Relaxed structures: Li(110) on CaF2(111) (fluorite structure)

The metal film is strained to fit the substrate, and the learned potential PET-MAD placed it. DFT then relaxed the substrate's upper half and the film's two nearest planes, with the rest of the film rigid.

The strained film alone (36 Li atoms), relaxed in r2SCAN+rVV10:
36
Lattice="-3.8298 6.6334 0 -7.6596 -6.6334 0 0 0 28.6291" pbc="T T F"
Li -10.433 -1.513 15.737
Li -1.903 -0.778 15.716
Li -7.891 0.712 15.749
Li -5.304 2.905 15.729
Li -7.053 -5.223 15.774
Li -4.459 -3.019 15.76
Li -7.453 -2.234 15.754
Li -4.898 -0.061 15.754
Li -2.354 2.2 15.757
Li -5.607 -4.272 18.145
Li -8.58 -3.525 18.144
Li -3.047 -2.053 18.117
Li -6.04 -1.318 18.137
Li -0.502 0.148 18.143
Li -3.457 0.888 18.135
Li -6.44 1.633 18.123
Li -3.897 3.838 18.117
Li -8.992 -0.567 18.154
Li -6.659 -5.615 20.592
Li -4.106 -3.404 20.592
Li -7.085 -2.667 20.592
Li -10.064 -1.93 20.592
Li -1.553 -1.193 20.592
Li -4.532 -0.456 20.592
Li -7.51 0.281 20.592
Li -1.978 1.755 20.592
Li -4.957 2.492 20.592
Li -5.383 -4.51 23.049
Li -8.361 -3.773 23.049
Li -2.829 -2.299 23.049
Li -5.808 -1.561 23.049
Li -8.787 -0.824 23.049
Li -0.276 -0.087 23.049
Li -3.255 0.65 23.049
Li -6.234 1.387 23.049
Li -3.68 3.598 23.049

The substrate's slab alone (18 Ca and 36 F atoms), relaxed in r2SCAN+rVV10:
54
Lattice="-3.8298 6.6334 0 -7.6596 -6.6334 0 0 0 28.6291" pbc="T T F"
F -7.655 -4.422 5.5
F -9.57 -1.105 5.5
F -5.74 -1.105 5.5
F -1.91 -1.105 5.5
F -7.655 2.212 5.5
F -3.825 2.212 5.5
Ca -7.658 -2.213 6.313
Ca -3.829 -2.213 6.313
Ca -9.573 1.104 6.313
Ca -5.743 1.104 6.313
Ca -1.914 1.104 6.313
Ca -3.829 4.42 6.313
F -9.572 -3.317 7.116
F -5.742 -3.317 7.116
F -11.487 0 7.116
F -7.657 0 7.116
F -3.827 0 7.116
F -5.742 3.316 7.116
F -7.659 -2.211 8.659
F -3.829 -2.211 8.659
F -9.574 1.105 8.659
F -5.744 1.105 8.659
F -1.914 1.105 8.659
F -3.829 4.422 8.659
Ca -5.745 -3.317 9.454
Ca -7.66 0 9.454
Ca -3.83 0 9.454
Ca 0 0 9.454
Ca -5.745 3.317 9.454
Ca -1.915 3.317 9.454
F -7.66 -4.422 10.252
F -9.575 -1.105 10.252
F -5.745 -1.105 10.252
F -1.915 -1.105 10.252
F -7.66 2.211 10.252
F -3.83 2.211 10.252
F -5.746 -3.319 11.797
F -7.661 -0.003 11.797
F -3.832 -0.003 11.797
F -5.746 3.314 11.797
F -1.917 3.314 11.797
F -3.832 6.631 11.797
Ca -7.664 -4.424 12.597
Ca -9.579 -1.107 12.597
Ca -5.749 -1.107 12.597
Ca -1.919 -1.107 12.597
Ca -7.664 2.21 12.597
Ca -3.834 2.21 12.597
F -7.663 -2.214 13.413
F -3.833 -2.214 13.413
F -9.578 1.103 13.413
F -5.748 1.103 13.413
F -1.919 1.103 13.413
F -3.833 4.42 13.413

The strained film alone (36 Li atoms), relaxed in r2SCAN+rVV10:
36
Lattice="-3.8298 6.6334 0 -7.6596 -6.6334 0 0 0 28.6291" pbc="T T F"
Li -6.667 -5.365 15.642
Li -4.114 -3.154 15.642
Li -7.093 -2.417 15.642
Li -10.071 -1.68 15.642
Li -1.561 -0.943 15.642
Li -4.539 -0.206 15.642
Li -7.518 0.531 15.642
Li -1.986 2.005 15.642
Li -4.965 2.743 15.642
Li -5.389 -4.26 18.086
Li -8.368 -3.523 18.086
Li -2.836 -2.049 18.086
Li -5.815 -1.312 18.086
Li -8.794 -0.575 18.086
Li -0.283 0.162 18.086
Li -3.262 0.899 18.086
Li -6.24 1.636 18.086
Li -3.687 3.847 18.086
Li -6.667 -5.366 20.545
Li -4.113 -3.155 20.545
Li -7.092 -2.417 20.545
Li -10.071 -1.68 20.545
Li -1.56 -0.943 20.545
Li -4.539 -0.206 20.545
Li -7.518 0.531 20.545
Li -1.986 2.005 20.545
Li -4.964 2.742 20.545
Li -5.39 -4.26 23.001
Li -8.369 -3.523 23.001
Li -2.837 -2.049 23.001
Li -5.815 -1.312 23.001
Li -8.794 -0.575 23.001
Li -0.283 0.162 23.001
Li -3.262 0.899 23.001
Li -6.241 1.636 23.001
Li -3.688 3.847 23.001
